Relaxed surfaces of Ag2GeTe3 (Cc)

Miller indices refer to the conventional cell with roughly a = 7.7 Å, b = 13.3 Å, c = 7.7 Å, beta = 109.5°. A slab's termination, or an adsorbate's site, needn't be the most stable one. Unless it was free, the lattice is the bulk crystal's, which may come from another functional.

A (110) slab (8 Ag, 4 Ge and 12 Te atoms), relaxed in r2SCAN+rVV10 with the first 10 atoms held:
24
Lattice="7.5367 0 0 -1.0754 7.6508 0 0 0 26.5081" pbc="T T F"
Ge 5.449 3.633 11.203
Te 4.155 5.976 11.163
Te 0.386 4.236 12.089
Ag 1.632 1.798 12.162
Te 4.263 2.172 12.96
Ag 4.615 7.58 13.548
Te 0.796 0.136 14.234
Ag 0.846 5.319 14.752
Te 3.489 5.774 15.306
Ag 4.324 3.127 15.528
Te 2.169 4.963 7.631
Ag -0.021 3.602 7.963
Ag 2.622 2.462 8.57
Te 5.406 2.391 8.878
Ag 6.533 0.125 9.754
Te 1.648 0.304 9.841
Ge 1.721 5.623 10.123
Te 6.967 3.577 16.283
Ge 0.698 1.333 16.539
Te 3.116 1.731 17.559
Ge 3.329 7.002 17.574
Ag 0.098 5.544 18.073
Te 5.832 7.619 18.37
Te 2.479 5.492 19.38

A (001) slab (8 Ag, 4 Ge and 12 Te atoms), relaxed in r2SCAN+rVV10 with the first 12 atoms held:
24
Lattice="7.5061 0 0 3.7531 6.7532 0 0 0 26.491" pbc="T T F"
Te 0.633 0.986 10.81
Te 4.162 3.536 10.856
Te 7.989 5.613 11.193
Ag 6.745 3.172 11.693
Ge 10.5 5.651 11.746
Ag 3.24 1.281 12.07
Te 3.306 5.767 14.421
Te 6.835 3.217 14.467
Te 3.157 1.141 14.804
Ag 9.419 3.581 15.304
Ge 5.667 1.102 15.356
Ag 5.913 5.472 15.681
Te 5.416 5.644 7.207
Te 8.999 3.141 7.311
Te 5.424 0.98 7.401
Ge 7.898 0.95 8.136
Ag 4.149 3.341 8.069
Ag 7.905 5.465 8.412
Te 5.957 1.047 17.966
Te 2.146 3.767 18.064
Ag 4.802 3.467 18.23
Ag 1.132 1.324 18.312
Te 6.157 5.742 18.473
Ge 8.631 5.78 19.439

A (001) slab (8 Ag, 4 Ge and 12 Te atoms), relaxed in r2SCAN+rVV10 with the first 12 atoms held:
24
Lattice="7.5061 0 0 3.7531 6.7532 0 0 0 26.491" pbc="T T F"
Te 0.633 0.986 10.81
Te 4.162 3.536 10.856
Te 7.989 5.613 11.193
Ag 6.745 3.172 11.693
Ge 10.5 5.651 11.746
Ag 3.24 1.281 12.07
Te 3.306 5.767 14.421
Te 6.835 3.217 14.467
Te 3.157 1.141 14.804
Ag 9.419 3.581 15.304
Ge 5.667 1.102 15.356
Ag 5.913 5.472 15.681
Te 5.393 5.667 7.186
Te 8.972 3.165 7.298
Te 5.399 1.004 7.408
Ge 7.883 0.971 8.125
Ag 4.125 3.371 8.055
Ag 7.882 5.484 8.398
Ag 1.544 1.196 17.31
Ag 5.209 3.604 17.817
Te 6.312 1.09 17.863
Te 2.498 3.7 18.049
Te 6.387 5.844 18.69
Ge 8.948 5.767 19.265
